Relaxed structures from a DFT study of these cases:
- Al in place of one Ti atom 0.2 Å below the Si/Ti-terminated Ti5Si3(0001) surface
- Al in place of one Ti atom 1.1 Å below the Si/Ti-terminated Ti5Si3(0001) surface
- Al in place of one Ti atom 3.8 Å below the Si/Ti-terminated Ti5Si3(0001) surface
- Al in place of one Ti atom 5.1 Å below the Si/Ti-terminated Ti5Si3(0001) surface

They can include metastable forms, forms that only their symmetry keeps from distorting, and reference structures, such as a clean host or a free molecule. Many lattices were held, and may come from another functional. Learned potentials proposed many of the starting structures, and made any amorphous part.

A slab (1 Al, 18 Si and 27 Ti atoms), relaxed in rev-vdW-DF2 with the first 16 atoms held:
46
Lattice="7.4436 0 0 -3.7218 6.4463 0 0 0 26.3" pbc="T T F"
Si 2.915 0 5.5
Ti 5.585 0 5.5
Ti 0.929 1.609 5.5
Si -1.458 2.524 5.5
Si 2.264 3.922 5.5
Ti -2.793 4.837 5.5
Ti 3.722 2.149 6.776
Ti 0 4.298 6.776
Ti 1.858 0 8.052
Si 4.529 0 8.052
Ti -0.929 1.609 8.052
Si 1.458 2.524 8.052
Si -2.264 3.922 8.052
Ti 2.793 4.837 8.052
Ti 3.722 2.149 9.328
Ti 0 4.298 9.328
Si 2.922 0 10.595
Ti 5.597 0 10.611
Ti 0.922 1.598 10.599
Si -1.461 2.532 10.604
Si 2.26 3.915 10.604
Ti -2.8 4.849 10.599
Ti 3.723 2.146 11.874
Ti 0.001 4.301 11.874
Ti 1.843 0 13.127
Si 1.46 2.529 13.137
Si -2.262 3.918 13.137
Si 4.508 0 13.17
Ti 6.516 1.6 13.158
Ti 2.794 4.847 13.158
Ti 3.723 2.17 14.443
Ti 0.001 4.277 14.443
Si 2.95 0 15.627
Ti 0.905 1.6 15.637
Ti 4.626 4.848 15.637
Ti 5.59 0.001 15.681
Si -1.478 2.564 15.734
Si 2.244 3.884 15.734
Ti 3.749 2.089 17.159
Ti 0.027 4.358 17.159
Al 1.688 0.001 18.003
Ti -0.839 1.559 18.057
Ti 2.883 4.889 18.057
Si 1.517 2.582 18.207
Si -2.205 3.867 18.208
Si 4.656 0.001 18.315

A slab (1 Al, 18 Si and 27 Ti atoms), relaxed in rev-vdW-DF2 with the first 16 atoms held:
46
Lattice="7.4436 0 0 -3.7218 6.4463 0 0 0 26.3" pbc="T T F"
Si 2.915 0 5.5
Ti 5.585 0 5.5
Ti 0.929 1.609 5.5
Si -1.458 2.524 5.5
Si 2.264 3.922 5.5
Ti -2.793 4.837 5.5
Ti 3.722 2.149 6.776
Ti 0 4.298 6.776
Ti 1.858 0 8.052
Si 4.529 0 8.052
Ti -0.929 1.609 8.052
Si 1.458 2.524 8.052
Si -2.264 3.922 8.052
Ti 2.793 4.837 8.052
Ti 3.722 2.149 9.328
Ti 0 4.298 9.328
Ti 5.6 0.001 10.599
Ti 0.923 1.596 10.599
Si -1.459 2.535 10.604
Si 2.256 3.915 10.604
Ti 4.642 4.85 10.599
Si -0.797 6.442 10.604
Ti 3.722 2.149 11.866
Ti 0 4.298 11.883
Si 1.452 2.536 13.141
Si -2.252 3.921 13.141
Si 0.799 6.436 13.141
Ti 1.844 0.005 13.156
Ti 6.517 1.595 13.156
Ti 2.804 4.847 13.156
Ti 3.722 2.149 14.401
Ti 0 4.298 14.481
Si 2.937 0.033 15.67
Ti 0.913 1.596 15.679
Si 5.946 2.527 15.67
Si 2.282 3.887 15.67
Ti -2.797 4.857 15.679
Ti 1.882 6.44 15.679
Ti 3.722 2.149 17.119
Al 0 4.298 17.295
Ti 1.845 0.007 18.058
Ti 6.514 1.596 18.058
Ti 2.804 4.845 18.058
Si 4.542 0.034 18.298
Si 1.479 2.496 18.297
Si 5.143 3.918 18.298

A slab (1 Al, 18 Si and 27 Ti atoms), relaxed in rev-vdW-DF2 with the first 16 atoms held:
46
Lattice="7.4436 0 0 -3.7218 6.4463 0 0 0 26.3" pbc="T T F"
Si 2.915 0 5.5
Ti 5.585 0 5.5
Ti 0.929 1.609 5.5
Si -1.458 2.524 5.5
Si 2.264 3.922 5.5
Ti -2.793 4.837 5.5
Ti 3.722 2.149 6.776
Ti 0 4.298 6.776
Ti 1.858 0 8.052
Si 4.529 0 8.052
Ti -0.929 1.609 8.052
Si 1.458 2.524 8.052
Si -2.264 3.922 8.052
Ti 2.793 4.837 8.052
Ti 3.722 2.149 9.328
Ti 0 4.298 9.328
Si 2.94 0 10.555
Ti 5.578 0 10.593
Ti 0.927 1.589 10.603
Si -1.457 2.527 10.6
Si 2.265 3.92 10.6
Ti -2.794 4.857 10.604
Ti 3.734 2.149 11.871
Ti 0.012 4.297 11.871
Al 1.792 -0.001 13.15
Si 4.546 0 13.125
Ti -0.894 1.574 13.157
Si 1.486 2.585 13.169
Si 5.208 3.861 13.17
Ti 2.827 4.872 13.157
Ti 3.729 2.114 14.44
Ti 0.007 4.331 14.44
Ti 5.61 -0.001 15.657
Ti 0.931 1.575 15.706
Si -1.461 2.547 15.679
Si 2.261 3.898 15.679
Ti -2.791 4.87 15.707
Si 2.99 0 15.814
Ti 3.731 2.195 17.149
Ti 0.007 4.251 17.149
Ti -0.925 1.611 18.06
Ti 2.796 4.833 18.06
Ti -1.833 6.446 18.137
Si 0.823 6.445 18.209
Si 1.448 2.485 18.302
Si -2.274 3.96 18.304
